Relaxed structures from a DFT study of cleavage through a sheet of Zr on Cu sites in the (111) plane of Cu (Fm-3m); 4.52 Zr per nm² or 1 per 4 primitive cells of the plane, neutral cell, cut between atomic planes 2.06 Å apart

They can include metastable forms, forms that only their symmetry keeps from distorting, and reference structures, such as a clean host or a free molecule. Many lattices were held, and may come from another functional. Learned potentials proposed many of the starting structures, and made any amorphous part.

A slab (27 Cu and 1 Zr atoms), relaxed in r2SCAN with the first 4 atoms held:
28
Lattice="5.0534 0 0 2.5267 4.3764 0 0 0 24.9" pbc="T T F"
Cu 1.263 0.728 12.439
Cu 3.79 0.728 12.439
Cu 2.527 2.916 12.439
Cu 5.053 2.916 12.439
Cu 1.263 0.728 6.293
Cu 3.79 0.728 6.292
Cu 2.527 2.916 6.292
Cu 5.053 2.916 6.292
Cu 2.527 1.458 8.336
Cu 5.053 1.458 8.336
Cu 3.79 3.645 8.336
Cu 6.317 3.646 8.335
Cu 1.263 2.188 10.386
Cu 3.79 2.187 10.386
Cu 2.526 4.375 10.386
Cu 5.054 4.375 10.386
Cu 2.526 1.457 14.494
Cu 5.054 1.457 14.494
Cu 3.79 3.647 14.494
Cu 6.317 3.646 14.518
Cu 3.79 2.187 16.522
Cu 0.024 0.012 16.576
Cu 2.503 0.012 16.576
Cu 1.263 2.159 16.576
Cu 3.79 0.737 18.56
Cu 2.534 2.912 18.56
Cu 5.046 2.912 18.56
Zr 1.263 0.728 19.258

A periodic cell of the crystal with a sheet of the guest (Cu27Zr), relaxed in r2SCAN with its height free:
{"group": "R-3m", "cell": {"a": 5.053, "c": 44.22}, "sites": [["Cu", "6c", 0, 0, 0.143], ["Cu", "6c", 0, 0, 0.2858], ["Cu", "6c", 0, 0, 0.4311], ["Cu", "9e", 0, 0.5, 0], ["Cu", "18h", 0.0015, 0.5008, 0.8566], ["Cu", "18h", 0.0024, 0.5012, 0.4297], ["Cu", "18h", 0.0063, 0.5031, 0.2827], ["Zr", "3a", 0, 0, 0]]}
